Relaxed crystal structures

Cs2Hg2I4Br2·H2O (Pc), relaxed in r2SCAN+rVV10:
{"group": "Pc", "cell": {"a": 7.383, "b": 13.311, "c": 8.795, "beta": 93}, "sites": [["Cs", "2a", 0, 0.1793, 0], ["Cs", "2a", 0.4644, 0.3006, 0.6388], ["Hg", "2a", 0.9218, 0.1378, 0.4935], ["Hg", "2a", 0.9194, 0.4392, 0.3496], ["O", "2a", 0.4307, 0.188, 0.9678], ["H", "2a", 0.459, 0.1171, 0.965], ["H", "2a", 0.4869, 0.2102, 0.0642], ["I", "2a", 0.2345, 0.076, 0.3725], ["I", "2a", 0.2325, 0.4046, 0.2243], ["I", "2a", 0.6774, 0.4485, 0.9863], ["I", "2a", 0.6975, 0.0341, 0.6771], ["Br", "2a", 0.7031, 0.2519, 0.2945], ["Br", "2a", 0.9869, 0.3157, 0.6546]]}

HgAsO3I (R-3), relaxed in r2SCAN+rVV10:
{"group": "R-3", "cell": {"a": 4.84, "c": 39.332}, "sites": [["Hg", "6c", 0, 0, 0.0649], ["I", "6c", 0, 0, 0.1301], ["As", "6c", 0, 0, 0.3333], ["O", "18f", 0.3765, 0, 0.0261]]}

HgAsO3I (P-1), relaxed in r2SCAN+rVV10:
{"group": "P-1", "cell": {"a": 4.786, "b": 4.872, "c": 11.884, "alpha": 84.73, "beta": 91.39, "gamma": 119.39}, "sites": [["Hg", "2i", 1.0493, 0.9437, 0.2183], ["I", "2i", 0.6412, 0.8917, 0.3719], ["As", "2i", 0.3299, 0.6598, 0], ["O", "2i", 0.3691, 0.9784, 0.0848], ["O", "2i", 0.9945, 0.3583, 0.0881], ["O", "2i", 0.6136, 0.5965, 0.0881]]}

Hg3As4O12I2 (C2/c), relaxed in r2SCAN+rVV10:
{"group": "C2/c", "cell": {"a": 8.449, "b": 4.842, "c": 34.282, "beta": 101.21}, "sites": [["Hg", "4a", 0, 0, 0], ["Hg", "8f", 0.1185, 0.0604, 0.1512], ["I", "8f", 0.174, 0.6921, 0.2071], ["As", "8f", 0.3886, 0.9921, 0.0744], ["As", "8f", 0.7258, 0.9924, 0.0744], ["O", "8f", 0.0339, 0.6112, 0.0448], ["O", "8f", 0.2219, 0.1816, 0.0434], ["O", "8f", 0.8438, 0.1814, 0.0434], ["O", "8f", 0.0815, 0.3678, 0.1053], ["O", "8f", 0.272, 0.8014, 0.1048], ["O", "8f", 0.8904, 0.8014, 0.1049]]}

Hg3As4O12I2 (C2/m), relaxed in r2SCAN+rVV10:
{"group": "C2/m", "cell": {"a": 4.801, "b": 8.429, "c": 16.547, "beta": 97.4}, "sites": [["Hg", "2a", 0, 0, 0], ["Hg", "4i", 0.1445, 0, 0.3131], ["I", "4i", 0.7026, 0, 0.4085], ["As", "8j", 0.0561, 0.3339, 0.1534], ["O", "4i", 0.7124, 0, 0.2134], ["O", "8j", 0.2732, 0.1885, 0.2172], ["O", "4i", 0.4026, 0, 0.0905], ["O", "8j", 0.8387, 0.1908, 0.0909]]}

Hg3As4O12I2 (P-1), relaxed in r2SCAN+rVV10:
{"group": "P-1", "cell": {"a": 4.799, "b": 4.852, "c": 16.53, "alpha": 83.45, "beta": 97.34, "gamma": 119.63}, "sites": [["Hg", "1a", 0, 0, 0], ["Hg", "2i", 0.1075, 0.9265, 0.3139], ["I", "2i", 0.6568, 0.9077, 0.4099], ["As", "2i", 0.3714, 0.6311, 0.1538], ["As", "2i", 0.7033, 0.2951, 0.1538], ["O", "2i", 0.6866, 0.9493, 0.214], ["O", "2i", 0.4354, 0.3255, 0.2178], ["O", "2i", 0.0584, 0.5714, 0.2178], ["O", "2i", 0.3911, 0.9776, 0.0907], ["O", "2i", 0.0182, 0.3593, 0.0911], ["O", "2i", 0.6365, 0.5958, 0.0911]]}
